Relaxed structures from a DFT study of P on C's site in B4C (Cm)

They can include metastable forms and reference structures, such as a clean host or a free molecule. Learned potentials proposed many of the starting structures, and made any amorphous part.

A periodic cell (B96C23P, charge -3), relaxed in DD-RSH-CAM:
120
Lattice="-4.8622 0 8.8409 -8.7521 -5.594 -0.0004 8.7521 -5.594 0.0004" pbc="T T T"
B -4.358 -8.397 0
B 0.901 -9.738 0.468
B 0.863 -7.008 0.506
B 5.257 -6.958 0.514
B -3.486 -6.946 0.529
B -3.49 -4.256 0.505
B 0.851 -4.157 0.515
B 5.259 -4.231 0.527
B 0.885 -1.436 0.493
B -1.994 -7.49 1.345
B -6.351 -6.501 1.306
B 2.367 -6.478 1.333
B -6.34 -4.691 1.273
B 2.366 -4.68 1.343
B -1.997 -3.698 1.344
B -1.994 -1.899 1.343
B -0.537 -10.253 1.373
B -1.988 -9.281 1.35
B -4.933 -7.491 1.413
B 3.802 -7.475 1.402
B -0.579 -6.498 1.43
B -0.583 -4.683 1.429
B -4.93 -3.696 1.392
B 3.809 -3.705 1.427
B -0.552 -0.908 1.388
B 1.017 -9.714 2.191
B 0.977 -1.424 2.231
B -3.438 -6.974 2.269
B 0.939 -7.016 2.272
B 5.31 -6.958 2.261
B -3.438 -4.213 2.256
B 0.919 -4.152 2.283
B 5.323 -4.225 2.271
B -8.628 -5.581 2.727
B -6.883 -5.572 2.719
B -2.548 -8.371 2.796
B 1.837 -5.583 2.786
B -2.569 -2.795 2.788
B -4.36 -8.401 2.892
B 0.024 -5.594 2.9
B -4.366 -2.786 2.877
C 1.037 -8.368 3.067
C -3.307 -5.587 3.091
C 5.431 -5.599 3.06
C 1.005 -2.766 3.115
B -4.646 -5.596 3.575
B -0.318 -2.612 3.719
B -0.228 -8.79 3.782
B 4.213 -5.591 3.827
C -1.664 -8.333 4.095
C -5.991 -5.588 4.067
C 2.773 -5.59 4.092
C -1.677 -2.827 4.1
C -5.109 -8.391 4.384
B 1.923 -8.387 4.388
B -2.438 -5.585 4.418
C -0.705 -5.593 4.391
B 6.285 -5.592 4.42
P -9.145 -4.988 4.413
C -5.091 -2.788 4.374
B 1.916 -2.798 4.415
B -5.964 -6.958 4.939
B -1.571 -7.012 4.914
B 2.796 -6.953 4.937
B -5.908 -4.212 4.938
B -1.569 -4.167 4.94
B 2.766 -4.242 4.945
B -1.933 -9.616 5.007
B -1.598 -1.451 4.983
B -4.494 -9.301 5.75
B -4.453 -7.49 5.745
B -4.438 -1.9 5.743
B -3.163 -10.352 5.819
B 1.371 -7.486 5.848
B -8.836 -6.619 5.832
B -3.012 -6.497 5.844
B -0.067 -6.499 5.756
B -0.07 -4.703 5.759
B -4.4 -3.679 5.753
B -3.056 -0.936 5.849
B -7.396 -7.529 5.888
B -2.998 -4.683 5.851
B -7.293 -3.685 5.931
B 1.355 -3.716 5.857
B -8.42 -4.905 6.19
B -10.125 -4.188 6.621
B -1.495 -7.021 6.679
B 2.89 -6.965 6.683
B -5.87 -6.943 6.686
B -5.765 -4.21 6.688
B -1.495 -4.184 6.693
B 2.857 -4.212 6.691
B -1.541 -1.461 6.714
B -4.997 -8.378 7.196
B -0.625 -5.6 7.208
B -4.95 -2.783 7.197
B -6.784 -8.39 7.338
B -11.224 -5.627 7.306
B -9.472 -5.647 7.331
B -2.427 -5.599 7.324
B -6.726 -2.782 7.338
C -1.324 -8.406 7.487
C -5.813 -5.568 7.49
C 3.021 -5.592 7.501
B -7.34 -5.477 7.51
C -1.345 -2.844 7.537
B -2.673 -8.42 7.94
B 1.677 -5.589 7.979
B -2.687 -2.75 7.975
C -4.015 -8.369 8.458
C -8.44 -5.625 8.544
C 0.339 -5.592 8.49
C -4.027 -2.794 8.49
C -7.5 -8.378 8.825
C -11.887 -5.603 8.778
B -4.956 -5.592 8.821
C -3.165 -5.579 8.806
B 3.899 -5.588 8.81
B -9.219 -2.8 8.817
C -7.484 -2.806 8.815
